Relaxed point defects in BaSn2P2 (P42mc)

Each is one defect in a periodic cell, named by the atoms that it adds and removes. Nearby atoms may have rearranged, and its site needn't be the most stable one. Unless it was free, the lattice is the bulk crystal's, which may come from another functional.

One Ba vacancy (Ba11P24Sn24, charge -2), relaxed in r2SCAN+rVV10:
59
Lattice="-8.0888 8.0888 0 -8.0888 0 -9.0836 -8.0888 -8.0888 9.0836" pbc="T T T"
P -14.36 6.242 -6.797
P -9.997 -1.83 -6.741
P -10.087 1.731 -6.619
Sn -13.543 4.049 -5.869
Sn -10.678 4.048 -5.896
Ba -8.072 -0.012 -4.539
Ba -12.087 0.023 -4.309
Ba -4.069 -0.001 -4.309
Sn -17.564 4.045 -3.387
Sn -14.781 4.04 -3.408
Sn -9.455 4.073 -3.418
P -18.109 -1.782 -2.398
P -14.254 -1.786 -2.378
P -9.921 -1.857 -2.218
P -6.255 -1.868 -2.219
P -17.963 1.882 -2.165
P -14.35 1.857 -2.221
P -9.886 1.894 -2.225
P -6.292 1.894 -2.165
P -9.87 6.226 -2.163
Sn -12.122 2.623 -1.362
Sn -12.144 -2.618 -1.328
Sn -20.219 2.612 -1.334
Sn -4.042 2.618 -1.321
Sn -12.111 5.474 -1.347
Ba -16.173 -7.613 0.017
Ba -16.174 -0.452 0.034
Ba -8.098 0.012 0.002
Ba -16.153 3.898 0.191
Ba -8.105 4.21 0.221
Sn -20.253 -1.399 1.138
Sn -12.089 -1.4 1.141
Sn -4.075 -1.422 1.132
Sn -20.216 1.386 1.135
Sn -12.135 1.393 1.099
Sn -4.087 1.371 1.141
P -9.874 -1.876 2.224
P -18.004 1.826 2.24
P -6.252 -1.86 2.288
P -14.321 1.827 2.255
P -9.997 1.848 2.33
P -6.267 1.861 2.291
P -14.175 -6.331 2.513
P -18.174 -1.73 2.484
P -14.151 -1.733 2.51
Sn -10.632 -4.054 3.209
Sn -5.531 -4.063 3.244
Sn -13.501 -4.036 3.243
Sn -10.757 4.05 3.251
Ba -16.178 0.02 4.529
Ba -8.069 0.004 4.514
Ba -12.13 0.008 4.723
Sn -14.755 -4.018 5.713
Sn -9.462 -4.034 5.708
Sn -6.702 -4.046 5.747
P -10.016 -6.28 6.691
P -14.25 1.791 6.712
P -14.386 -1.854 6.962
Sn -12.125 -2.61 7.75

One Ba vacancy (Ba11P24Sn24, charge -1, atomic moments summing to 0.6 μB), relaxed in r2SCAN+rVV10:
59
Lattice="-8.0888 8.0888 0 -8.0888 0 -9.0836 -8.0888 -8.0888 9.0836" pbc="T T T"
P -14.347 6.236 -6.822
P -9.998 -1.838 -6.737
P -10.083 1.734 -6.61
Sn -10.683 4.043 -5.877
Sn -13.544 4.051 -5.862
Ba -8.084 -0.016 -4.528
Ba -12.072 0.017 -4.311
Ba -4.082 -0.014 -4.288
Sn -17.572 4.04 -3.378
Sn -14.787 4.037 -3.401
Sn -9.458 4.08 -3.399
P -14.257 -1.781 -2.396
P -9.918 -1.853 -2.223
P -6.256 -1.869 -2.219
P -14.354 1.854 -2.214
P -9.877 1.896 -2.213
P -6.287 1.895 -2.163
P -17.968 1.875 -2.15
P -9.873 6.237 -2.15
Sn -12.144 -2.605 -1.351
Sn -12.121 2.622 -1.376
Sn -12.135 -5.475 -1.331
Sn -4.049 2.629 -1.303
Sn -12.114 5.475 -1.345
Ba -16.193 -7.616 0.028
Ba -16.178 -0.474 0.015
Ba -8.086 0.009 0
Ba -16.122 3.89 0.177
Ba -8.136 4.198 0.229
Sn -20.239 -1.368 1.147
Sn -12.077 -1.411 1.146
Sn -4.077 -1.429 1.142
Sn -12.128 1.393 1.092
Sn -20.204 1.424 1.156
Sn -4.083 1.368 1.155
P -9.852 -1.896 2.2
P -17.973 1.83 2.236
P -6.257 -1.875 2.29
P -14.312 1.805 2.26
P -9.998 1.845 2.333
P -6.265 1.869 2.286
P -14.174 -6.343 2.531
P -14.147 -1.753 2.501
P -18.169 -1.739 2.481
Sn -10.631 -4.056 3.186
Sn -5.526 -4.075 3.238
Sn -13.511 -4.046 3.26
Sn -10.759 4.046 3.257
Ba -16.178 0.005 4.538
Ba -8.061 0.031 4.506
Ba -12.132 0.078 4.698
Sn -6.689 -4.053 5.749
Sn -14.758 -4.012 5.734
Sn -9.444 -4.047 5.726
P -10.057 -1.784 6.612
P -10.051 -6.282 6.665
P -14.257 1.783 6.726
P -14.395 -1.825 6.958
Sn -12.138 -2.581 7.72

One Sn vacancy (Ba12P24Sn23, charge +2), loosely relaxed in r2SCAN+rVV10:
59
Lattice="-8.0888 8.0888 0 -8.0888 0 -9.0836 -8.0888 -8.0888 9.0836" pbc="T T T"
P -9.988 -1.87 -6.759
P -10.052 1.836 -6.828
P -14.292 6.398 -6.756
Sn -13.614 4.12 -5.926
Sn -10.759 4.08 -5.933
Ba -8.081 0.09 -4.586
Ba -12.11 -0.01 -4.317
Ba -12.085 7.966 -4.226
Sn -9.438 4.079 -3.51
Sn -17.565 4.109 -3.416
Sn -14.772 4.071 -3.417
P -6.157 2.038 -2.562
P -14.335 1.867 -2.301
P -6.217 -1.87 -2.193
P -17.999 -1.821 -2.194
P -14.363 -1.817 -2.172
P -9.961 -1.808 -2.208
P -17.976 1.949 -2.203
P -9.828 1.929 -2.24
P -9.909 6.188 -2.212
Sn -4.089 2.701 -1.363
Sn -12.125 -5.412 -1.325
Sn -12.161 -2.592 -1.277
Sn -12.114 2.499 -1.317
Sn -12.113 5.385 -1.286
Ba -8.033 0.026 -0.08
Ba -16.271 0.099 -0.108
Ba -8.107 8.008 -0.072
Ba -16.393 -4.102 0.127
Ba -8.139 -3.992 0.233
Ba -8.338 3.999 0.235
Sn -4.068 -1.411 1.136
Sn -20.221 -1.28 1.118
Sn -4.141 1.384 1.065
Sn -12.188 -6.576 1.151
Sn -12.254 1.157 1.159
Sn -12.311 -1.735 1.389
P -6.304 1.918 2.233
P -6.256 -1.852 2.304
P -18.016 -1.792 2.285
P -14.394 1.795 2.309
P -10.063 1.758 2.289
P -14.211 -5.664 2.366
P -10.015 -1.846 2.367
P -18.138 1.855 2.379
P -13.353 -3.849 3.079
Sn -5.526 -4.078 3.211
Sn -10.769 3.996 3.215
Sn -10.728 -4.052 3.32
Ba -8.047 0.035 4.474
Ba -16.241 0.261 4.641
Ba -11.991 0.216 4.888
Sn -14.692 -3.866 5.368
Sn -9.465 -3.998 5.74
Sn -6.677 -3.996 5.722
P -14.232 -1.713 6.564
P -6.264 -6.182 6.906
P -9.907 -6.147 6.961
Sn -12.162 -2.523 7.727

One Sn vacancy (Ba12P24Sn23, charge +4), relaxed in r2SCAN+rVV10:
59
Lattice="-8.0888 8.0888 0 -8.0888 0 -9.0836 -8.0888 -8.0888 9.0836" pbc="T T T"
P -9.992 -1.823 -6.676
P -10.032 1.949 -6.731
P -14.228 6.221 -6.742
P -14.25 1.913 -6.589
Sn -13.381 4.101 -5.687
Sn -10.477 4.201 -5.558
Ba -8.079 -0.196 -4.548
Ba -16.069 -0.008 -4.503
Ba -12.066 0.013 -4.303
P -6.027 2.499 -3.378
Sn -8.361 3.59 -3.349
Sn -17.539 4.064 -3.338
Sn -14.743 4.106 -3.308
P -10.423 5.925 -3.255
P -17.946 -1.947 -2.312
P -9.715 1.745 -2.277
P -17.925 1.834 -2.244
P -14.178 1.903 -2.212
P -8.57 5.801 -2.199
P -14.416 -2.003 -2.118
P -9.949 -1.87 -2.102
P -6.337 -1.798 -2.061
Sn -4.27 2.731 -1.489
Sn -20.17 2.563 -1.409
Sn -11.907 2.656 -1.389
Sn -12.126 5.595 -1.426
Sn -12.16 -2.675 -1.249
Ba -16.098 0.097 -0.028
Ba -16.221 -7.915 0.142
Ba -8.07 -4.012 0.24
Ba -8.212 -0.074 0.181
Ba -16.039 -3.933 0.422
Ba -8.139 4.035 0.736
Sn -20.231 -1.324 1.106
Sn -3.963 -1.287 1.107
Sn -12.095 1.334 1.093
Sn -20.228 1.469 1.08
Sn -4.119 1.563 1.119
Sn -12.184 -1.535 1.3
P -14.313 -6.152 2.238
P -17.997 -1.844 2.16
P -18.036 1.84 2.224
P -14.264 1.87 2.227
P -6.144 -1.808 2.252
P -9.943 -1.84 2.418
P -10.003 1.844 2.408
P -14.232 -1.935 2.795
Sn -5.515 -4.02 3.239
Sn -10.586 -4.085 3.276
Sn -10.779 4.061 3.324
Sn -13.428 -4.205 3.577
Ba -16.212 0.176 4.434
Ba -12.191 -7.89 4.451
Ba -11.992 0.205 4.6
Sn -9.443 -4.235 5.758
Sn -6.674 -4.197 5.757
P -14.264 1.646 6.82
P -10.151 -6.365 6.891
Sn -12.017 -2.543 7.687

One Sn vacancy (Ba12P24Sn23, charge -2), relaxed in r2SCAN+rVV10:
59
Lattice="-8.0888 8.0888 0 -8.0888 0 -9.0836 -8.0888 -8.0888 9.0836" pbc="T T T"
P -9.937 1.889 -6.917
P -9.997 -1.809 -6.748
P -14.163 1.875 -6.595
P -14.167 6.159 -6.587
Sn -13.224 4.016 -5.63
Sn -10.26 4.029 -5.533
Ba -8.1 -0.094 -4.571
Ba -4.104 0.069 -4.463
Ba -12.091 0.075 -4.404
Sn -17.515 4.007 -3.407
Sn -8.19 3.956 -3.263
Sn -14.718 4.07 -3.31
P -9.845 1.783 -2.518
P -14.347 -1.799 -2.304
P -18.072 -1.903 -2.173
P -9.901 -1.939 -2.178
P -6.083 -1.799 -2.227
P -18.054 1.841 -2.228
P -14.305 1.872 -2.16
P -6.668 2.037 -2.152
P -9.461 5.982 -2.137
Sn -11.956 2.581 -1.464
Sn -4.31 2.655 -1.48
Sn -11.858 5.428 -1.504
Sn -12.167 -2.617 -1.351
Sn -12.206 -5.47 -1.344
Ba -8.139 0.055 -0.083
Ba -16.153 -8.018 -0.041
Ba -16.195 0.023 0.015
Ba -16.382 -3.988 0.202
Ba -8.269 -4.02 0.364
Ba -7.835 4.146 0.462
Sn -4 -1.381 0.969
Sn -12.133 1.375 1.04
Sn -4.057 1.465 1.039
Sn -20.209 -1.478 1.109
Sn -20.35 1.378 1.138
Sn -12.262 -1.447 1.154
P -14.469 -1.906 2.236
P -6.207 -1.833 2.156
P -18.039 -1.811 2.308
P -9.977 1.823 2.288
P -14.297 1.851 2.264
P -14.391 -6.303 2.395
P -10.148 -1.895 2.439
P -18.228 1.923 2.387
Sn -5.483 -4.016 3.172
Sn -10.708 4.047 3.211
Sn -11.084 -4.04 3.376
Sn -14.078 -4.045 3.593
Ba -16.207 -0.054 4.516
Ba -8.089 0.003 4.5
Ba -12.203 -0.037 4.798
Sn -6.773 -3.981 5.622
Sn -9.568 -4.071 5.673
P -10.09 -6.257 6.837
P -6.329 -6.16 6.778
P -14.479 -1.804 6.755
Sn -12.321 -2.594 7.646

One Sn vacancy (Ba12P24Sn23, charge -4), relaxed in r2SCAN+rVV10:
59
Lattice="-8.0888 8.0888 0 -8.0888 0 -9.0836 -8.0888 -8.0888 9.0836" pbc="T T T"
P -9.968 -1.858 -6.778
P -10.02 1.851 -6.718
P -14.27 6.25 -6.743
Sn -13.409 4.032 -5.876
Sn -10.503 4.035 -5.384
Ba -8.057 0.154 -4.585
Ba -12.095 0.036 -4.5
Ba -4.124 -0.035 -4.251
Sn -14.743 3.968 -3.445
Sn -17.529 4.071 -3.398
Sn -8.211 4.129 -3.372
P -9.966 -1.813 -2.289
P -14.236 1.782 -2.275
P -6.387 1.794 -2.284
P -9.827 6.228 -2.341
P -6.227 -1.966 -2.212
P -14.399 -1.863 -2.166
P -18.02 1.911 -2.213
P -9.573 2.067 -2.187
Sn -11.925 2.582 -1.494
Sn -4.221 2.652 -1.494
Sn -11.994 5.418 -1.453
Sn -12.155 -5.459 -1.27
Sn -12.15 -2.594 -1.316
Ba -8.035 0.041 -0.071
Ba -0.167 0.03 -0.057
Ba -16.324 -0.056 0
Ba -7.933 -4.037 0.205
Ba -7.964 4.054 0.249
Ba -15.955 -4.097 0.685
Sn -20.22 -1.476 1.04
Sn -4.008 -1.387 1.018
Sn -12.145 1.385 1.022
Sn -4.024 1.468 1.036
Sn -12.127 -1.435 1.193
Sn -20.245 1.357 1.193
P -9.835 -1.885 2.153
P -17.996 1.826 2.23
P -18.063 -1.958 2.255
P -6.133 -1.822 2.329
P -6.187 1.814 2.301
P -14.292 1.878 2.268
P -10.038 1.773 2.359
P -14.194 -6.167 2.528
P -14.205 -1.895 2.518
Sn -10.737 -4.045 3.115
Sn -10.695 4.024 3.224
Sn -5.457 -4.039 3.291
Sn -13.576 -4.041 3.934
Ba -16.274 -0.107 4.477
Ba -8.119 -0.047 4.488
Ba -12.254 0.096 4.713
Sn -9.538 -3.985 5.609
Sn -6.769 -4.039 5.749
P -10.151 -1.765 6.674
P -10.012 -6.162 6.772
P -14.37 1.858 6.879
P -14.742 -1.966 6.976
Sn -12.399 -2.592 7.568

One Sn vacancy (Ba12P24Sn23, charge +1, atomic moments summing to 0.5 μB), loosely relaxed in r2SCAN+rVV10:
59
Lattice="-8.0888 8.0888 0 -8.0888 0 -9.0836 -8.0888 -8.0888 9.0836" pbc="T T T"
P -9.994 -1.841 -6.784
P -10.017 1.834 -6.818
P -14.257 6.359 -6.797
Sn -13.594 4.106 -5.899
Sn -10.733 4.071 -5.917
Ba -8.096 0.046 -4.578
Ba -12.118 -0.015 -4.27
Ba -4.037 -0.002 -4.305
Sn -9.419 4.087 -3.499
Sn -17.594 4.124 -3.393
Sn -14.8 4.101 -3.409
P -6.197 1.992 -2.443
P -14.333 1.901 -2.296
P -9.872 6.231 -2.252
P -17.958 -1.818 -2.203
P -14.34 -1.791 -2.231
P -9.973 -1.811 -2.162
P -6.236 -1.812 -2.237
P -9.854 1.945 -2.246
P -18.007 1.966 -2.176
Sn -4.063 2.693 -1.365
Sn -12.106 5.478 -1.364
Sn -12.139 -5.342 -1.279
Sn -12.121 2.609 -1.329
Sn -12.176 -2.506 -1.167
Ba -8.1 0.025 -0.071
Ba -16.196 0.094 -0.113
Ba -16.309 -4.128 0.173
Ba -8.284 3.993 0.228
Ba -8.235 -3.986 0.294
Sn -20.168 -1.356 1.081
Sn -4.076 -1.386 1.098
Sn -12.186 1.212 1.09
Sn -20.208 1.43 1.127
Sn -4.113 1.408 1.08
Sn -12.561 -1.62 1.468
P -6.281 1.911 2.245
P -17.964 -1.832 2.252
P -6.264 -1.841 2.27
P -14.326 1.799 2.307
P -10.029 1.81 2.288
P -10.193 -1.839 2.381
P -18.102 1.888 2.383
P -14.149 -6.066 2.506
P -13.489 -4.109 3.094
Sn -5.51 -4.061 3.177
Sn -10.754 4.033 3.213
Sn -10.855 -4.056 3.338
Ba -8.064 -0.002 4.451
Ba -16.229 0.239 4.614
Ba -12.005 0.268 4.85
Sn -14.688 -3.951 5.386
Sn -9.451 -3.994 5.706
Sn -6.657 -3.978 5.689
P -14.212 -1.753 6.51
P -6.257 -6.144 6.92
P -9.872 -6.138 6.956
Sn -12.131 -2.539 7.667
Ba -16.154 -0.072 9.018

One Sn vacancy (Ba12P24Sn23, charge +3, atomic moments summing to 0.5 μB), loosely relaxed in r2SCAN+rVV10:
59
Lattice="-8.0888 8.0888 0 -8.0888 0 -9.0836 -8.0888 -8.0888 9.0836" pbc="T T T"
Ba -8.149 0.169 -8.933
P -9.989 -1.826 -6.684
P -10.035 1.959 -6.743
P -14.228 6.217 -6.738
P -14.243 1.921 -6.596
Sn -13.36 4.103 -5.685
Sn -10.45 4.216 -5.543
Ba -8.072 -0.188 -4.531
Ba -16.068 0.001 -4.507
Ba -12.048 0.033 -4.313
P -6.04 2.489 -3.369
Sn -8.387 3.626 -3.385
Sn -17.54 4.06 -3.354
Sn -14.755 4.091 -3.323
P -10.404 5.991 -3.19
P -17.979 -1.935 -2.335
P -17.935 1.839 -2.245
P -9.663 1.796 -2.201
P -14.176 1.896 -2.223
P -8.518 5.838 -2.183
P -14.418 -2.001 -2.118
P -9.955 -1.885 -2.116
P -6.333 -1.829 -2.055
Sn -4.274 2.733 -1.493
Sn -20.178 2.563 -1.406
Sn -11.908 2.663 -1.374
Sn -12.122 5.552 -1.403
Sn -12.165 -2.681 -1.247
Ba -16.114 0.09 -0.034
Ba -8.06 -4.018 0.231
Ba -8.202 -0.087 0.175
Ba -16.056 -3.943 0.437
Ba -8.151 4.02 0.704
Sn -20.241 -1.326 1.095
Sn -3.963 -1.293 1.092
Sn -12.109 1.326 1.079
Sn -20.233 1.463 1.078
Sn -4.113 1.55 1.11
Sn -12.188 -1.534 1.3
P -18.003 -1.841 2.137
P -14.315 -6.159 2.245
P -18.036 1.832 2.22
P -14.273 1.859 2.24
P -6.137 -1.8 2.27
P -9.941 -1.853 2.406
P -10.012 1.824 2.405
P -14.22 -1.946 2.809
Sn -5.512 -4.025 3.237
Sn -10.583 -4.095 3.273
Sn -10.776 4.052 3.309
Sn -13.426 -4.219 3.593
Ba -12.174 -7.888 4.45
Ba -16.219 0.145 4.451
Ba -11.999 0.214 4.591
Sn -9.443 -4.224 5.756
Sn -6.678 -4.19 5.754
P -14.271 1.651 6.817
P -10.142 -6.344 6.896
Sn -12.048 -2.538 7.667

One Sn vacancy (Ba12P24Sn23, charge -1, atomic moments summing to 0.5 μB), loosely relaxed in r2SCAN+rVV10:
59
Lattice="-8.0888 8.0888 0 -8.0888 0 -9.0836 -8.0888 -8.0888 9.0836" pbc="T T T"
P -9.971 1.911 -7.023
P -10.021 -1.777 -6.695
P -14.28 6.193 -6.667
Sn -13.552 3.967 -5.733
Sn -10.734 3.741 -5.451
Ba -8.081 0.055 -4.559
Ba -12.198 -0.234 -4.494
Ba -16.207 0.007 -4.514
Ba -12.083 7.965 -4.435
P -10.268 2.232 -3.417
Sn -17.574 4.104 -3.37
Sn -14.801 4.143 -3.297
Sn -7.649 4.341 -3.253
P -14.362 -1.86 -2.239
P -6.055 -1.742 -2.247
P -18.028 1.885 -2.246
P -9.507 6.043 -2.202
P -18.06 -1.929 -2.112
P -9.948 -1.832 -2.136
P -14.417 1.962 -2.11
P -6.877 2.165 -2.054
Sn -12.021 2.595 -1.634
Sn -4.444 2.609 -1.463
Sn -11.853 5.427 -1.497
Sn -12.17 -2.651 -1.285
Sn -20.266 2.567 -1.311
Ba -16.16 0.031 -0.007
Ba -7.985 -0.051 0.093
Ba -8.135 -4.062 0.284
Ba -16.27 -3.934 0.401
Ba -8.007 4.189 0.453
Sn -12.011 1.375 0.925
Sn -4 -1.416 0.982
Sn -4.118 1.415 1.03
Sn -20.166 -1.575 1.242
Sn -12.198 -1.428 1.181
Sn -20.244 1.295 1.165
P -14.184 1.847 2.146
P -6.186 -1.876 2.201
P -9.934 1.9 2.245
P -18.065 1.866 2.305
P -14.296 -6.271 2.39
P -14.369 -1.853 2.361
P -10.022 -1.834 2.387
P -6.189 1.755 2.435
P -18.11 -2.043 2.684
Sn -5.494 -4.066 3.211
Sn -10.731 4.066 3.238
Sn -10.843 -4.044 3.278
Sn -13.781 -4.055 3.572
Ba -16.169 0.033 4.536
Ba -12.174 -0.09 4.802
Sn -9.59 -4.103 5.736
Sn -6.795 -4.039 5.68
P -10.237 -6.293 6.799
P -14.371 -1.715 6.85
P -14.384 1.879 6.813
Sn -12.256 -2.661 7.756
Ba -8.132 -8.012 9.024

One Sn vacancy (Ba12P24Sn23, charge -3, atomic moments summing to 0.5 μB), loosely relaxed in r2SCAN+rVV10:
59
Lattice="-8.0888 8.0888 0 -8.0888 0 -9.0836 -8.0888 -8.0888 9.0836" pbc="T T T"
P -9.949 -1.849 -6.793
P -9.946 1.815 -6.779
P -14.175 1.849 -6.651
P -14.169 6.194 -6.631
Sn -13.28 4.033 -5.704
Sn -10.317 4.041 -5.54
Ba -8.068 0.084 -4.596
Ba -12.112 0.013 -4.476
Ba -4.183 -0.001 -4.222
Sn -14.756 3.96 -3.373
Sn -17.544 4.095 -3.409
Sn -8.292 4.103 -3.277
P -9.936 6.238 -2.49
P -9.99 -1.798 -2.282
P -6.472 1.813 -2.259
P -14.262 1.764 -2.234
P -18.025 1.932 -2.229
P -9.573 2.059 -2.165
P -6.275 -1.966 -2.144
P -14.427 -1.906 -2.144
Sn -11.944 2.587 -1.492
Sn -4.278 2.675 -1.501
Sn -12.025 5.42 -1.445
Sn -12.163 -5.476 -1.266
Sn -12.165 -2.604 -1.306
Ba -0.321 0.058 -0.177
Ba -16.346 -0.046 -0.065
Ba -8.052 0.02 -0.054
Ba -7.956 -4.061 0.216
Ba -7.88 4.013 0.418
Ba -15.736 -4.087 0.625
Sn -20.216 -1.504 1.018
Sn -3.996 -1.378 1.017
Sn -12.12 1.392 1.014
Sn -4.01 1.491 1.035
Sn -12.125 -1.43 1.2
Sn -20.232 1.334 1.202
P -17.976 -1.976 2.105
P -9.828 -1.882 2.13
P -17.978 1.836 2.199
P -14.278 1.885 2.246
P -6.122 -1.798 2.329
P -10.006 1.794 2.354
P -14.158 -6.2 2.571
P -14.162 -1.885 2.584
Sn -10.697 -4.044 3.115
Sn -10.698 4.04 3.211
Sn -5.467 -4.028 3.282
Sn -13.516 -4.056 3.952
Ba -16.292 -0.088 4.417
Ba -8.121 -0.05 4.491
Ba -12.215 0.217 4.649
Sn -9.563 -3.957 5.625
Sn -6.795 -4.063 5.743
P -10.23 -1.729 6.626
P -10.093 -6.149 6.723
P -14.378 1.835 6.877
P -14.903 -2.03 7.011
Sn -12.483 -2.568 7.518

One P vacancy (Ba12P23Sn24, charge +1), relaxed in r2SCAN+rVV10:
59
Lattice="-8.0888 8.0888 0 -8.0888 0 -9.0836 -8.0888 -8.0888 9.0836" pbc="T T T"
P -10.063 1.831 -6.98
P -10.053 -1.804 -6.751
P -14.252 6.224 -6.759
Sn -13.491 4.027 -5.81
Sn -10.612 3.984 -5.813
Ba -8.143 -0.162 -4.676
Ba -16.181 0.054 -4.532
Ba -11.989 7.876 -4.453
Ba -12.164 -0.043 -4.316
Sn -9.241 3.889 -3.363
Sn -17.553 4.067 -3.369
Sn -14.766 4.136 -3.368
P -6.155 -1.715 -2.26
P -17.946 -1.834 -2.236
P -14.349 -1.843 -2.202
P -9.935 -1.85 -2.203
P -9.862 1.751 -2.232
P -18.005 1.891 -2.199
P -14.358 1.933 -2.209
P -9.771 6.109 -2.24
Sn -4.252 2.727 -1.511
Sn -12.087 2.591 -1.374
Sn -12.044 5.446 -1.402
Sn -12.149 -5.471 -1.307
Sn -12.142 -2.619 -1.298
Ba -16.164 0.004 -0.001
Ba -8.205 -0.077 0.105
Ba -16.192 -4.013 0.249
Ba -8.124 -4.094 0.258
Ba -8.221 4.153 0.422
Sn -4.193 1.403 0.966
Sn -20.177 -1.392 1.145
Sn -4.101 -1.403 1.054
Sn -12.159 1.399 1.114
Sn -12.166 -1.403 1.169
Sn -20.255 1.392 1.161
P -9.973 -1.818 2.331
P -6.247 -1.828 2.285
P -18.054 1.842 2.293
P -14.324 1.863 2.294
P -10.02 1.872 2.344
P -6.259 1.879 2.307
P -14.319 -6.271 2.403
P -18.028 -1.859 2.369
P -14.321 -1.86 2.388
Sn -10.708 -4.039 3.22
Sn -5.522 -4.024 3.241
Sn -13.553 -4.065 3.321
Sn -10.771 4.072 3.287
Ba -16.12 0.042 4.528
Ba -12.104 0.007 4.773
Sn -9.492 -4.04 5.679
Sn -6.723 -4.025 5.716
Sn -14.5 -4.147 5.94
P -10.099 -6.203 6.811
P -14.3 -1.803 6.857
P -14.364 1.879 6.865
Sn -12.065 -2.529 7.76
Ba -8.113 -8.048 9.001

One P vacancy (Ba12P23Sn24, charge -1), relaxed in r2SCAN+rVV10:
59
Lattice="-8.0888 8.0888 0 -8.0888 0 -9.0836 -8.0888 -8.0888 9.0836" pbc="T T T"
P -10.12 1.824 -6.903
P -10.053 -1.785 -6.768
P -14.312 6.249 -6.847
Sn -13.612 4.026 -5.934
Sn -10.757 4.008 -5.852
Ba -8.159 -0.096 -4.68
Ba -12.079 7.72 -4.561
Ba -16.181 0.005 -4.521
Ba -12.149 0.142 -4.432
Sn -9.335 4.068 -3.473
Sn -17.565 4.095 -3.384
Sn -14.786 4.128 -3.424
Sn -6.595 3.905 -2.889
P -6.217 -1.744 -2.283
P -14.366 1.935 -2.256
P -9.875 1.891 -2.275
P -17.979 -1.82 -2.195
P -9.897 -1.806 -2.221
P -14.256 -1.738 -2.237
P -9.902 6.198 -2.219
P -17.932 1.953 -2.126
Sn -4.014 2.218 -1.973
Sn -12.111 2.596 -1.353
Sn -12.078 -5.376 -1.257
Sn -12.091 -2.517 -1.267
Sn -12.125 5.469 -1.337
Ba -24.142 0.031 -0.069
Ba -16.149 -0.047 0.033
Ba -8.255 -0.061 0.093
Ba -8.222 -4.122 0.314
Ba -8.318 4.138 0.313
Ba -16.215 -4.086 0.352
Sn -4.145 1.514 0.789
Sn -20.221 -1.476 0.974
Sn -4.118 -1.298 1.073
Sn -12.184 1.365 1.143
Sn -20.262 1.37 1.157
Sn -12.169 -1.442 1.271
P -6.27 1.857 2.156
P -18.089 -1.87 2.299
P -6.272 -1.786 2.282
P -14.361 1.882 2.301
P -10.024 1.871 2.337
P -14.303 -6.297 2.443
P -14.327 -1.917 2.446
P -9.988 -1.924 2.413
P -18.111 1.779 2.405
Sn -5.51 -3.993 3.186
Sn -10.776 4.088 3.256
Sn -10.79 -4.122 3.395
Sn -13.669 -4.11 3.548
Ba -16.124 -0.014 4.611
Ba -12.075 -0.014 4.926
Sn -9.318 -3.994 5.736
Sn -6.571 -3.943 5.713
P -14.209 -1.72 6.783
P -14.24 1.957 6.853
P -9.534 -6.057 7.11
Sn -12.08 -2.868 7.65

One interstitial Ba atom (Ba13P24Sn24, charge +2), relaxed in r2SCAN+rVV10:
61
Lattice="-8.0888 8.0888 0 -8.0888 0 -9.0836 -8.0888 -8.0888 9.0836" pbc="T T T"
P -14.374 6.278 -6.841
P -9.956 -1.823 -6.722
P -10.075 1.862 -6.672
Sn -13.672 4.062 -5.927
Sn -10.875 4.065 -5.697
Ba -8.051 0.014 -4.554
Ba -12.076 0.054 -4.321
Ba -12.122 7.939 -4.283
Sn -17.467 4.05 -3.438
Sn -14.715 4.056 -3.406
Sn -9.533 4.045 -3.341
P -18.105 -1.814 -2.362
P -9.764 -1.846 -2.251
P -14.297 1.86 -2.269
P -14.234 -1.873 -2.208
P -6.21 -1.86 -2.217
P -9.898 1.849 -2.201
P -17.814 1.86 -2.238
P -6.427 1.858 -2.186
P -9.904 6.226 -2.166
Sn -4.197 2.582 -1.47
Sn -11.943 -2.585 -1.413
Sn -20.019 2.542 -1.404
Sn -12.114 2.604 -1.321
Sn -12.114 5.456 -1.276
Ba -16.062 0.028 -0.006
Ba -8.065 0.006 0.027
Ba -0.083 0.009 0.039
Ba -17.909 -3.965 0.13
Ba -7.916 -4.021 0.148
Ba -14.371 -4.099 0.328
Ba -8.196 4.048 0.263
Sn -20.282 -1.396 1.08
Sn -11.994 -1.432 1.142
Sn -12.097 1.366 1.12
Sn -4.097 1.398 1.089
Sn -4.027 -1.399 1.168
Sn -20.076 1.385 1.154
P -9.774 -1.864 2.213
P -17.849 1.816 2.198
P -6.192 -1.834 2.343
P -14.256 1.804 2.322
P -9.96 1.829 2.348
P -6.26 1.836 2.275
P -18.183 -1.806 2.446
P -14.006 -6.266 2.597
P -14.032 -1.861 2.566
Sn -10.398 -4.068 3.158
Sn -5.455 -4.056 3.223
Sn -10.706 4.047 3.247
Sn -13.193 -4.053 3.574
Ba -16.14 0.02 4.532
Ba -8.02 -0.04 4.508
Ba -12.054 0.137 4.653
Sn -6.612 -4.075 5.723
Sn -14.872 -4.039 5.725
Sn -9.37 -4.037 5.672
P -10.002 -6.228 6.772
P -14.567 -1.857 6.937
P -14.212 1.806 6.859
Sn -12.295 -2.525 7.575
